Relaxed structures from a DFT study of cleavage through a sheet of As on N sites in the (10-10) plane of AlN (P63mc); wurtzite structure, 1.62 As per nm² or 1 per 4 primitive cells of the plane, neutral cell, cut between atomic planes 1.79 Å apart, with Al and N outermost on both sides

They can include metastable forms, forms that only their symmetry keeps from distorting, and reference structures, such as a clean host or a free molecule. Many lattices were held, and may come from another functional. Learned potentials proposed many of the starting structures, and made any amorphous part.

A slab (8 Al and 8 N atoms), relaxed in r2SCAN with the first 4 atoms held:
16
Lattice="3.1049 0 0 0 4.9754 0 0 0 21.5" pbc="T T F"
N 0 0.6 9.835
Al 0 2.499 9.835
Al 0 0.011 11.628
N 0 3.088 11.628
N 0 3.102 6.314
Al 0 4.85 6.513
N 1.552 0.619 7.144
Al 1.552 2.519 7.079
N 1.552 3.082 8.957
Al 1.552 4.969 8.982
N 1.552 0.595 12.506
Al 1.552 2.482 12.481
N 1.552 3.107 14.319
Al 1.552 0.031 14.384
Al 0 2.363 14.95
N 0 0.614 15.149

A slab (8 Al and 8 N atoms), relaxed in r2SCAN with the first 4 atoms held:
16
Lattice="3.1049 0 0 0 4.9754 0 0 0 21.5" pbc="T T F"
N 0 0.6 9.835
Al 0 2.499 9.835
Al 0 0.011 11.628
N 0 3.088 11.628
N 0 2.592 6.317
Al 0 0.864 6.573
Al 1.552 3.185 7.032
N 1.552 0.101 7.107
N 1.552 3.078 8.991
Al 1.552 4.949 9.021
Al 1.552 2.461 12.441
N 1.552 0.59 12.471
Al 1.552 0.697 14.431
N 1.552 2.588 14.356
Al 0 3.352 14.89
N 0 0.104 15.145

A slab (32 Al and 32 N atoms), relaxed in r2SCAN with the first 16 atoms held:
64
Lattice="6.2097 -4.9754 0 6.2097 4.9754 0 0 0 21.5" pbc="T T F"
N 6.21 -4.375 9.835
Al 3.105 -2.476 9.835
Al 6.21 -2.476 9.835
Al 9.315 -2.476 9.835
N 3.105 0.6 9.835
N 6.21 0.6 9.835
N 9.315 0.6 9.835
Al 6.21 2.499 9.835
Al 6.21 -4.964 11.628
N 3.105 -1.887 11.628
N 6.21 -1.887 11.628
N 9.315 -1.887 11.628
Al 3.105 0.011 11.628
Al 6.21 0.011 11.628
Al 9.315 0.011 11.628
N 6.21 3.088 11.628
N 3.105 -2.383 6.318
N 6.21 -2.383 6.318
N 9.315 -2.383 6.318
N 6.21 2.592 6.318
Al 6.21 -4.111 6.572
Al 3.105 0.864 6.572
Al 6.21 0.864 6.572
Al 9.315 0.864 6.572
Al 4.657 -1.791 7.032
Al 7.762 -1.791 7.032
Al 4.657 3.184 7.032
Al 7.762 3.184 7.032
N 1.553 0.1 7.107
N 4.657 0.1 7.107
N 7.762 0.1 7.107
N 10.867 0.1 7.107
N 4.657 -1.897 8.992
N 7.762 -1.897 8.992
Al 1.553 -0.026 9.021
Al 4.657 -0.026 9.021
Al 7.762 -0.026 9.021
Al 10.867 -0.026 9.021
N 4.657 3.079 8.992
N 7.762 3.079 8.992
Al 4.657 -2.514 12.442
Al 7.762 -2.514 12.442
Al 4.657 2.462 12.442
Al 7.762 2.462 12.442
N 1.553 0.591 12.471
N 4.657 0.591 12.471
N 7.762 0.591 12.471
N 10.867 0.591 12.471
N 4.657 -2.388 14.356
N 7.762 -2.388 14.356
Al 1.553 0.697 14.431
Al 4.657 0.697 14.431
Al 7.762 0.697 14.431
Al 10.867 0.697 14.431
N 4.657 2.588 14.356
N 7.762 2.588 14.356
Al 3.105 -1.623 14.891
Al 6.21 -1.623 14.891
Al 9.315 -1.623 14.891
Al 6.21 3.352 14.891
N 6.21 -4.871 15.145
N 3.105 0.105 15.145
N 6.21 0.105 15.145
N 9.315 0.105 15.145

A slab (32 Al, 1 As and 31 N atoms), relaxed in r2SCAN with the first 16 atoms held:
64
Lattice="6.2097 -4.9754 0 6.2097 4.9754 0 0 0 21.5" pbc="T T F"
N 6.209 -4.375 9.835
Al 3.105 -2.476 9.835
Al 6.209 -2.476 9.835
Al 9.314 -2.476 9.835
N 3.105 0.6 9.835
N 6.209 0.6 9.835
N 9.314 0.6 9.835
Al 6.209 2.499 9.835
Al 6.209 -4.964 11.628
N 3.105 -1.887 11.628
N 6.209 -1.887 11.628
N 9.314 -1.887 11.628
Al 3.105 0.011 11.628
Al 6.209 0.011 11.628
Al 9.314 0.011 11.628
N 6.209 3.088 11.628
N 3.105 -2.383 6.313
N 6.209 -2.383 6.314
N 9.314 -2.383 6.313
N 6.209 2.592 6.315
Al 6.209 -4.111 6.565
Al 3.105 0.864 6.566
Al 6.209 0.863 6.569
Al 9.314 0.864 6.566
Al 4.657 -1.792 7.029
Al 7.762 -1.792 7.029
Al 4.657 3.183 7.029
Al 7.762 3.183 7.029
N 1.552 0.1 7.104
N 4.656 0.1 7.106
N 7.763 0.1 7.106
N 10.867 0.1 7.104
N 4.657 -1.899 8.987
N 7.762 -1.899 8.987
Al 1.553 -0.028 9.016
Al 4.659 -0.029 9.02
Al 7.76 -0.029 9.02
Al 10.866 -0.028 9.016
N 4.657 3.078 8.987
N 7.762 3.078 8.987
Al 4.665 -2.482 12.493
Al 7.754 -2.482 12.493
N 1.539 0.6 12.537
N 4.66 0.594 12.485
N 7.759 0.594 12.485
N 10.879 0.6 12.537
Al 4.658 2.479 12.476
Al 7.761 2.479 12.476
N 4.67 -1.854 14.313
N 7.749 -1.854 14.313
N 4.643 3.11 14.29
N 7.776 3.11 14.29
Al 1.641 0.015 14.399
Al 10.778 0.015 14.399
Al 4.688 0.057 14.355
Al 7.731 0.057 14.355
Al 3.098 2.381 14.952
Al 6.209 2.432 14.998
Al 9.321 2.381 14.952
Al 6.209 -2.464 15.117
N 3.169 0.638 15.127
N 9.25 0.638 15.127
N 6.209 0.661 15.137
As 6.209 -4.533 16.165

A periodic cell of the crystal with a sheet of the guest (32 Al, 1 As and 31 N atoms), relaxed in r2SCAN with its height free:
64
Lattice="6.2097 -4.9754 0 6.2097 4.9754 0 0 0 10.908" pbc="T T T"
N 3.114 -1.903 0.894
N 9.308 -1.903 0.894
Al 3.093 0.003 0.903
Al 9.329 0.003 0.903
Al 6.211 0.101 0.942
N 6.211 -1.781 0.954
N 6.211 2.993 0.974
Al 6.211 4.861 1.217
Al 4.674 -2.471 1.82
Al 7.748 -2.471 1.82
N 4.631 0.594 1.834
N 7.791 0.594 1.834
Al 4.624 2.469 1.843
Al 7.799 2.469 1.843
N 1.585 0.591 1.911
N 10.837 0.591 1.911
N 4.662 -1.899 3.632
N 7.761 -1.899 3.632
Al 4.663 -0.002 3.621
Al 7.759 -0.002 3.621
N 4.652 3.082 3.639
N 7.77 3.082 3.639
Al 1.579 0.007 3.688
Al 10.843 0.007 3.688
Al 3.112 -2.484 4.539
Al 6.211 -2.488 4.546
Al 9.31 -2.484 4.539
N 3.136 0.597 4.541
N 6.211 0.59 4.531
N 9.287 0.597 4.541
Al 6.211 2.495 4.539
N 6.211 -4.389 4.564
N 3.114 -1.893 6.334
N 9.309 -1.893 6.334
Al 3.144 0.002 6.308
Al 6.211 -0.008 6.328
Al 9.278 0.002 6.308
N 6.211 3.088 6.345
Al 6.211 -4.962 6.371
N 6.211 -1.91 6.353
N 1.613 0.593 7.204
N 4.675 0.597 7.23
N 7.747 0.597 7.23
N 10.809 0.593 7.204
Al 4.654 2.478 7.222
Al 7.769 2.478 7.222
Al 4.653 -2.472 7.273
Al 7.769 -2.472 7.273
Al 1.805 -0.116 8.929
Al 10.617 -0.116 8.929
N 4.625 -1.777 9.041
N 7.797 -1.777 9.041
N 4.605 2.995 9.035
N 7.817 2.995 9.035
Al 4.678 0.106 9.053
Al 7.744 0.106 9.053
As 6.211 -4.354 10.015
Al 3.151 -2.494 9.994
Al 9.271 -2.494 9.994
Al 6.211 -2.087 10
N 3.161 0.598 10.003
N 6.211 0.62 10.008
N 9.261 0.598 10.003
Al 6.211 2.575 9.998
